Relaxed structures: Fm-3m SrO(100) on R-3m B(01-12)

2 cells of SrO(100) on 1 of B(01-12), with [010] along [2-1-10]; the film is strained by −2.2% and −4.9% in the plane and +2.1% along its normal. The learned potential PET-MAD placed the film on the substrate, for up to three pairs of terminations. DFT then relaxed up to 6 Å on each side of the interface, with the rest of the substrate held and the rest of the film rigid, and the same atoms of each slab alone.

The interface (60 B, 14 O and 14 Sr atoms), relaxed in r2SCAN+rVV10:
88
Lattice="4.896 0 0 0 5.0373 0 0 0 48" pbc="T T F"
B 2.45 2.429 6.635
B 1.639 3.79 6.986
B 3.258 3.792 6.981
B 0.881 2.325 7.53
B 4.014 2.328 7.527
B 2.448 1.377 7.974
B 2.449 4.796 8.086
B 0.984 3.832 8.576
B 3.911 3.833 8.574
B 1.583 2.267 9.203
B 3.313 2.269 9.201
B 2.447 3.778 9.584
B 4.895 4.814 9.964
B 0.874 1.282 10.353
B 4.024 1.284 10.351
B 1.443 4.736 10.998
B 3.453 4.736 10.998
B 0 3.766 11.447
B 0 2.107 11.587
B 1.443 1.138 12.036
B 3.453 1.138 12.036
B 0.871 4.613 12.696
B 4.025 4.613 12.696
B 0 1.101 13.067
B 2.448 2.114 13.476
B 1.577 3.64 13.848
B 3.319 3.64 13.848
B 1.005 2.078 14.508
B 3.891 2.078 14.508
B 2.448 1.108 14.956
B 2.448 4.487 15.096
B 1.005 3.517 15.545
B 3.891 3.517 15.545
B 1.577 1.955 16.205
B 3.319 1.955 16.205
B 2.448 3.481 16.576
B 0 4.494 16.986
B 0.871 0.982 17.357
B 4.025 0.982 17.357
B 1.443 4.457 18.017
B 3.453 4.457 18.017
B 0 3.488 18.466
B 0 1.828 18.606
B 1.442 0.86 19.05
B 3.453 0.86 19.051
B 0.87 4.335 19.713
B 4.025 4.334 19.714
B 0 0.821 20.084
B 2.446 1.843 20.464
B 1.592 3.364 20.87
B 3.3 3.363 20.87
B 1.001 1.796 21.495
B 3.89 1.796 21.494
B 2.446 0.839 21.945
B 2.446 4.245 22.123
B 0.906 3.29 22.525
B 3.986 3.289 22.525
B 1.648 1.808 23.102
B 3.243 1.809 23.102
B 2.444 3.253 23.63
O 2.443 3.583 25.067
Sr 4.89 3.385 25.302
Sr 2.44 0.887 25.751
O 4.888 0.887 25.952
Sr 4.886 0.893 28.348
O 2.438 0.903 28.358
Sr 2.438 3.416 28.436
O 4.886 3.409 28.367
Sr 2.438 0.895 30.989
O 4.886 0.895 30.989
O 2.438 3.414 30.989
Sr 4.886 3.414 30.989
O 2.438 0.895 33.618
Sr 4.886 0.895 33.618
Sr 2.438 3.414 33.618
O 4.886 3.414 33.618
Sr 2.438 0.895 36.247
O 4.886 0.895 36.247
O 2.438 3.414 36.247
Sr 4.886 3.414 36.247
O 2.437 0.894 38.867
Sr 4.885 0.895 38.876
Sr 2.437 3.414 38.876
O 4.885 3.413 38.867
O 4.884 0.888 41.397
O 2.436 3.407 41.397
Sr 2.437 0.892 41.492
Sr 4.885 3.411 41.492

The strained slab of Fm-3m SrO(100) alone (14 O and 14 Sr atoms), relaxed in r2SCAN+rVV10:
28
Lattice="4.896 0 0 0 5.0373 0 0 0 28.8" pbc="T T F"
Sr 4.888 3.389 6.549
Sr 2.44 0.871 6.553
O 4.888 0.87 6.622
O 2.44 3.389 6.622
O 2.44 0.872 9.125
O 4.888 3.39 9.125
Sr 4.888 0.872 9.155
Sr 2.439 3.391 9.155
Sr 2.44 0.874 11.773
O 4.888 0.874 11.773
O 2.44 3.393 11.773
Sr 4.888 3.393 11.773
O 2.44 0.874 14.401
Sr 4.888 0.874 14.401
Sr 2.44 3.393 14.401
O 4.888 3.393 14.401
Sr 2.44 0.874 17.03
O 4.888 0.874 17.03
O 2.44 3.393 17.03
Sr 4.888 3.393 17.03
O 2.44 0.873 19.65
Sr 4.888 0.874 19.659
Sr 2.44 3.393 19.659
O 4.888 3.392 19.65
O 4.887 0.868 22.18
O 2.439 3.386 22.18
Sr 2.44 0.871 22.275
Sr 4.888 3.39 22.275
